Relaxed structures from a DFT study of an ordered monolayer of the thiol C2H6S (R-SH → RS* + H*, R = ethyl, H* on a surface anion) on bare monoclinic WO3(001)

They can include metastable forms, forms that only their symmetry keeps from distorting, and reference structures, such as a clean host or a free molecule. Many lattices were held, and may come from another functional. Learned potentials proposed many of the starting structures, and made any amorphous part.

A slab (4 C, 12 H, 48 O, 2 S and 16 W atoms), relaxed in rev-vdW-DF2 with the first 32 atoms held:
82
Lattice="5.1873 5.2081 0 -5.2289 5.2081 0 0 0 36" pbc="T T F"
O -1.098 1.441 1.007
O -0.805 6.32 1
O -2.29 4.812 2.746
O 2.88 4.854 2.699
W -1.08 6.256 2.661
W 4.048 6.331 2.662
O -4.856 5.127 2.781
O -2.564 7.489 2.782
O 0.109 2.528 3.24
O 0.368 5.108 3.168
O 2.628 7.508 3.171
O 0.051 7.768 3.194
W 1.564 3.659 3.407
W -3.744 3.763 3.408
O 4.067 5.947 4.964
O -1.424 6.228 4.975
O 1.916 3.687 5.095
O -3.694 4.072 5.104
W -1.072 1.102 6.664
O 0.459 2.131 6.727
O -2.209 2.538 6.728
O 0.05 4.708 6.725
W -1.014 6.202 6.665
O 0.395 7.387 6.667
O 2.626 5.152 7.223
O -2.19 7.699 7.233
O -0.018 9.959 7.222
W 1.601 3.622 7.293
W -3.709 3.694 7.293
O -2.533 5.107 7.284
O -0.984 1.367 8.868
O -0.675 6.237 8.857
O 1.201 3.588 9.012
O 1.515 8.453 8.999
O -2.031 4.609 10.649
O 3.126 4.652 10.563
O -4.625 5.125 10.63
W -1.027 6.194 10.594
W 4.232 6.15 10.589
O -2.56 7.259 10.627
O 0.551 5.154 11.127
O 2.679 7.229 11.134
O 0.024 7.749 11.112
O 0.083 2.491 11.197
W 1.582 3.595 11.169
W 1.606 8.755 11.17
O 4.269 5.767 12.76
O -1.332 6.136 12.77
O 2.004 3.551 12.886
O -3.548 3.904 12.902
W -0.924 6.092 14.492
W 4.278 6.108 14.497
O 0.588 7.194 14.528
O 0.657 1.931 14.642
O -1.964 2.448 14.556
O 0.133 4.554 14.567
O 2.73 5.092 15.002
W -3.523 3.516 15.098
W 1.712 3.499 15.101
O -2.431 5.054 15.108
O -1.967 7.63 15.076
O 0.089 9.787 15.1
O 1.372 3.513 16.808
O 1.74 8.304 16.785
H -3.866 6.176 17.203
S -1.022 1.274 17.298
S -0.48 5.923 17.276
H 0.846 6.212 17.303
H -0.768 8.31 17.26
H -0.732 2.599 17.35
C 0.588 0.686 17.929
H -4.715 4.799 17.918
H -2.147 7.453 17.957
C -1.05 7.516 17.965
C 0.881 1.213 19.326
H 0.976 2.31 19.323
C -0.507 7.76 19.364
H 0.591 7.846 19.351
H -3.4 5.992 19.693
H -0.923 8.699 19.765
H 0.086 0.935 20.033
H -0.783 6.945 20.051

A slab (4 C, 12 H, 48 O, 2 S and 16 W atoms), relaxed in rev-vdW-DF2 with the first 32 atoms held:
82
Lattice="5.1873 5.2081 0 -5.2289 5.2081 0 0 0 36" pbc="T T F"
O -1.098 1.441 1.007
O -0.805 6.32 1
O -2.29 4.812 2.746
O 2.88 4.854 2.699
W -1.08 6.256 2.661
W 4.048 6.331 2.662
O -4.856 5.127 2.781
O -2.564 7.489 2.782
O 0.109 2.528 3.24
O 0.368 5.108 3.168
O 2.628 7.508 3.171
O 0.051 7.768 3.194
W 1.564 3.659 3.407
W -3.744 3.763 3.408
O 4.067 5.947 4.964
O -1.424 6.228 4.975
O 1.916 3.687 5.095
O -3.694 4.072 5.104
W -1.072 1.102 6.664
O 0.459 2.131 6.727
O -2.209 2.538 6.728
O 0.05 4.708 6.725
W -1.014 6.202 6.665
O 0.395 7.387 6.667
O 2.626 5.152 7.223
O -2.19 7.699 7.233
O -0.018 9.959 7.222
W 1.601 3.622 7.293
W -3.709 3.694 7.293
O -2.533 5.107 7.284
O -0.984 1.367 8.868
O -0.675 6.237 8.857
O 1.216 3.596 9.015
O 1.505 8.458 9.002
W -0.946 0.968 10.597
O -2.042 4.613 10.64
O 3.134 4.665 10.61
O -4.628 5.131 10.647
W -1.037 6.186 10.583
O -2.557 7.269 10.65
O 0.545 5.166 11.125
O 2.677 7.237 11.133
O 0.015 7.745 11.131
O 0.082 2.51 11.178
W 1.592 3.616 11.19
W 1.589 8.753 11.184
O 4.297 5.84 12.795
O -1.36 6.093 12.762
O 1.951 3.567 12.916
O -3.547 3.899 12.915
W -0.9 0.931 14.543
W -0.994 6.13 14.472
O -1.991 2.465 14.611
O 0.544 7.197 14.581
O 0.638 1.987 14.741
O 0.105 4.617 14.762
O 2.734 5.103 15.001
O -1.976 7.634 15.092
O 0.092 9.816 15.109
W 1.684 3.558 15.201
O -2.431 5.068 15.171
W 1.646 8.72 15.15
O 1.684 8.324 16.833
O 1.503 3.534 16.918
H -0.059 6.168 17.241
S -1.112 1.21 17.335
H -1.85 6.103 17.349
H -3.941 6.337 17.44
H -0.951 2.551 17.547
H -4.715 4.802 17.898
C -0.923 6.221 17.93
C 0.487 0.682 18.043
H -1.088 8.372 17.978
C -0.932 7.541 18.687
S -0.889 4.729 18.987
H 0.023 7.703 19.21
H 0.43 4.775 19.287
H -1.748 7.564 19.425
C 0.61 1.048 19.514
H 0.642 2.139 19.651
H -3.688 5.831 19.925
H -0.236 0.651 20.097

A slab (4 C, 12 H, 48 O, 2 S and 16 W atoms), relaxed in rev-vdW-DF2 with the first 32 atoms held:
82
Lattice="5.1873 5.2081 0 -5.2289 5.2081 0 0 0 36" pbc="T T F"
O -1.098 1.441 1.007
O -0.805 6.32 1
O -2.29 4.812 2.746
O 2.88 4.854 2.699
W -1.08 6.256 2.661
W 4.048 6.331 2.662
O -4.856 5.127 2.781
O -2.564 7.489 2.782
O 0.109 2.528 3.24
O 0.368 5.108 3.168
O 2.628 7.508 3.171
O 0.051 7.768 3.194
W 1.564 3.659 3.407
W -3.744 3.763 3.408
O 4.067 5.947 4.964
O -1.424 6.228 4.975
O 1.916 3.687 5.095
O -3.694 4.072 5.104
W -1.072 1.102 6.664
O 0.459 2.131 6.727
O -2.209 2.538 6.728
O 0.05 4.708 6.725
W -1.014 6.202 6.665
O 0.395 7.387 6.667
O 2.626 5.152 7.223
O -2.19 7.699 7.233
O -0.018 9.959 7.222
W 1.601 3.622 7.293
W -3.709 3.694 7.293
O -2.533 5.107 7.284
O -0.984 1.367 8.868
O -0.675 6.237 8.857
O 1.206 3.578 9.013
O 1.503 8.455 9
O -2.035 4.604 10.626
O 3.129 4.647 10.561
W -1.025 6.175 10.594
W 4.227 6.154 10.59
O -4.629 5.123 10.652
O -2.553 7.254 10.659
O 0.555 5.152 11.106
O 2.676 7.225 11.111
O 0.025 7.74 11.138
O 0.087 2.486 11.205
W 1.59 3.592 11.175
W 1.598 8.75 11.172
O 4.217 5.779 12.765
O -1.315 6.069 12.779
O 1.985 3.594 12.897
O -3.494 3.893 12.902
W -0.916 6.12 14.503
W 4.31 6.075 14.506
O 0.613 7.176 14.495
O 0.665 1.928 14.616
O -1.936 2.44 14.637
O 0.132 4.553 14.667
O -1.958 7.649 15.002
O 0.106 9.756 15.002
W -3.475 3.501 15.104
W 1.701 3.509 15.121
O 2.745 5.092 15.083
O -2.416 5.057 15.171
O 1.424 3.407 16.838
O 1.638 8.316 16.793
H -0.716 9.214 17.243
S -0.768 1.203 17.315
H -1.062 3.969 17.312
H 0.809 5.847 17.341
S -0.467 6.3 17.299
H 0.585 1.226 17.405
H -2.335 5.023 17.945
C 4.161 4.731 17.987
C -1.257 4.809 17.989
H 3.068 4.627 18.064
H -4.478 4.622 19.232
C -0.385 9.744 19.331
H 0.283 4.274 19.421
C -0.794 4.505 19.404
H -0.602 8.731 19.706
H -1.333 3.621 19.783
H -0.982 5.349 20.085
H 4.499 5.268 20.076

A slab (2 C, 6 H, 48 O, 1 S and 16 W atoms), relaxed in rev-vdW-DF2 with the first 32 atoms held:
73
Lattice="5.1873 5.2081 0 -5.2289 5.2081 0 0 0 36" pbc="T T F"
O -1.098 1.441 1.007
O -0.805 6.32 1
O -2.29 4.812 2.746
O 2.88 4.854 2.699
W -1.08 6.256 2.661
W 4.048 6.331 2.662
O -4.856 5.127 2.781
O -2.564 7.489 2.782
O 0.109 2.528 3.24
O 0.368 5.108 3.168
O 2.628 7.508 3.171
O 0.051 7.768 3.194
W 1.564 3.659 3.407
W -3.744 3.763 3.408
O 4.067 5.947 4.964
O -1.424 6.228 4.975
O 1.916 3.687 5.095
O -3.694 4.072 5.104
W -1.072 1.102 6.664
O 0.459 2.131 6.727
O -2.209 2.538 6.728
O 0.05 4.708 6.725
W -1.014 6.202 6.665
O 0.395 7.387 6.667
O 2.626 5.152 7.223
O -2.19 7.699 7.233
O -0.018 9.959 7.222
W 1.601 3.622 7.293
W -3.709 3.694 7.293
O -2.533 5.107 7.284
O -0.984 1.367 8.868
O -0.675 6.237 8.857
O 1.195 3.578 9.012
O 1.517 8.465 9.002
O 3.112 4.648 10.545
W 4.215 6.142 10.579
W -1.013 6.197 10.598
O -2.556 7.258 10.64
O -2.033 4.618 10.674
O -4.636 5.12 10.655
O 0.546 5.142 11.131
O 2.683 7.228 11.128
O 0.031 7.745 11.112
O 0.083 2.469 11.223
W 1.578 3.577 11.182
W 1.613 8.763 11.19
O 4.191 5.707 12.752
O -1.317 6.173 12.794
O 2.01 3.563 12.896
O -3.54 3.875 12.923
O 0.116 2.424 14.527
W 4.218 6.113 14.454
W -0.982 6.198 14.534
O 0.539 5.089 14.583
O 2.72 7.23 14.722
O 0.084 7.724 14.698
O -2.023 4.657 15.044
W 1.607 3.561 15.138
O -4.716 5.123 15.127
O -2.499 7.238 15.107
W -3.55 3.58 15.204
O 3.134 4.705 15.199
O 1.156 3.552 16.804
O 1.628 8.548 16.912
S -0.468 6.057 17.319
H -1.196 8.926 17.426
H -0.999 4.821 17.464
H -2.72 6.889 17.646
C -1.782 6.976 18.21
C -1.36 8.428 18.393
H 3.07 3.765 18.917
H -0.431 8.503 18.975
H -1.901 6.471 19.18

A slab (2 C, 6 H, 48 O, 1 S and 16 W atoms), relaxed in rev-vdW-DF2 with the first 32 atoms held:
73
Lattice="5.1873 5.2081 0 -5.2289 5.2081 0 0 0 36" pbc="T T F"
O -1.098 1.441 1.007
O -0.805 6.32 1
O -2.29 4.812 2.746
O 2.88 4.854 2.699
W -1.08 6.256 2.661
W 4.048 6.331 2.662
O -4.856 5.127 2.781
O -2.564 7.489 2.782
O 0.109 2.528 3.24
O 0.368 5.108 3.168
O 2.628 7.508 3.171
O 0.051 7.768 3.194
W 1.564 3.659 3.407
W -3.744 3.763 3.408
O 4.067 5.947 4.964
O -1.424 6.228 4.975
O 1.916 3.687 5.095
O -3.694 4.072 5.104
W -1.072 1.102 6.664
O 0.459 2.131 6.727
O -2.209 2.538 6.728
O 0.05 4.708 6.725
W -1.014 6.202 6.665
O 0.395 7.387 6.667
O 2.626 5.152 7.223
O -2.19 7.699 7.233
O -0.018 9.959 7.222
W 1.601 3.622 7.293
W -3.709 3.694 7.293
O -2.533 5.107 7.284
O -0.984 1.367 8.868
O -0.675 6.237 8.857
O 1.201 3.575 9.013
O 1.517 8.462 9.002
O 3.12 4.645 10.55
W 4.217 6.143 10.579
W -1.007 6.191 10.6
O -2.029 4.612 10.668
O -4.631 5.121 10.651
O -2.552 7.253 10.651
O 0.555 5.143 11.119
O 2.683 7.225 11.127
O 0.032 7.744 11.114
O 0.085 2.471 11.222
W 1.584 3.574 11.184
W 1.612 8.763 11.185
O 4.214 5.706 12.745
O -1.296 6.135 12.79
O 2.002 3.572 12.901
O -3.535 3.876 12.921
W -0.924 6.112 14.525
W 4.276 6.052 14.459
O 0.16 4.577 14.615
O 0.579 7.22 14.586
O 0.605 1.93 14.652
O -1.971 2.386 14.672
O -2.41 5.029 15.121
O 2.773 5.07 15.136
O -2.001 7.611 15.079
O 0.101 9.815 15.135
W -3.5 3.506 15.178
W 1.68 3.491 15.162
O 1.341 3.438 16.853
O 1.712 8.352 16.867
S -0.517 5.923 17.292
H 0.801 6.239 17.33
H -0.871 8.31 17.382
C -1.119 7.474 18.049
H -2.213 7.367 18.065
C -0.547 7.67 19.445
H 0.547 7.784 19.407
H -0.969 8.584 19.891
H -0.79 6.823 20.103

A slab (2 C, 6 H, 48 O, 1 S and 16 W atoms), relaxed in rev-vdW-DF2 with the first 32 atoms held:
73
Lattice="5.1873 5.2081 0 -5.2289 5.2081 0 0 0 36" pbc="T T F"
O -1.098 1.441 1.007
O -0.805 6.32 1
O -2.29 4.812 2.746
O 2.88 4.854 2.699
W -1.08 6.256 2.661
W 4.048 6.331 2.662
O -4.856 5.127 2.781
O -2.564 7.489 2.782
O 0.109 2.528 3.24
O 0.368 5.108 3.168
O 2.628 7.508 3.171
O 0.051 7.768 3.194
W 1.564 3.659 3.407
W -3.744 3.763 3.408
O 4.067 5.947 4.964
O -1.424 6.228 4.975
O 1.916 3.687 5.095
O -3.694 4.072 5.104
W -1.072 1.102 6.664
O 0.459 2.131 6.727
O -2.209 2.538 6.728
O 0.05 4.708 6.725
W -1.014 6.202 6.665
O 0.395 7.387 6.667
O 2.626 5.152 7.223
O -2.19 7.699 7.233
O -0.018 9.959 7.222
W 1.601 3.622 7.293
W -3.709 3.694 7.293
O -2.533 5.107 7.284
O -0.984 1.367 8.868
O -0.675 6.237 8.857
O 1.202 3.574 9.013
O 1.517 8.463 9.002
O 3.12 4.645 10.548
W 4.217 6.143 10.579
W -1.008 6.191 10.599
O -2.553 7.253 10.65
O -2.029 4.612 10.669
O -4.63 5.122 10.652
O 0.555 5.144 11.118
O 2.683 7.226 11.127
O 0.031 7.745 11.115
O 0.084 2.472 11.221
W 1.583 3.574 11.181
W 1.612 8.762 11.187
O 4.212 5.707 12.746
O -1.297 6.137 12.792
O 2.002 3.571 12.898
O -3.537 3.876 12.923
W -0.927 6.113 14.526
W 4.273 6.052 14.459
O 0.604 1.93 14.648
O 0.159 4.578 14.613
O 0.578 7.221 14.59
O -1.971 2.386 14.677
O -2.41 5.028 15.122
O 2.772 5.069 15.135
O -2.004 7.611 15.08
O 0.101 9.817 15.138
W -3.503 3.507 15.182
W 1.676 3.491 15.16
O 1.334 3.44 16.85
O 1.712 8.355 16.871
S -0.521 5.929 17.293
H 0.799 6.241 17.332
H -0.875 8.316 17.352
C -1.12 7.49 18.033
H -2.214 7.382 18.053
C -0.543 7.708 19.423
H 0.55 7.825 19.379
H -0.966 8.629 19.855
H -0.781 6.872 20.096
